Relaxed structures: bilayer TaNi2S2

The layers stand free in vacuum.

One layer alone (4 Ni, 4 S and 2 Ta atoms), relaxed in r2SCAN+rVV10:
10
Lattice="3.4064 0 0 0 6.3147 0 0 0 25.92" pbc="T T F"
S 2.555 0.594 14.333
S 0.852 3.751 14.537
Ni 2.555 2.538 15.455
Ni 2.555 4.965 15.455
Ta 0.852 0.594 16.147
Ta 0.852 3.752 17.096
Ni 2.555 1.807 17.788
Ni 2.555 5.696 17.788
S 0.852 0.594 18.705
S 2.555 3.751 18.909
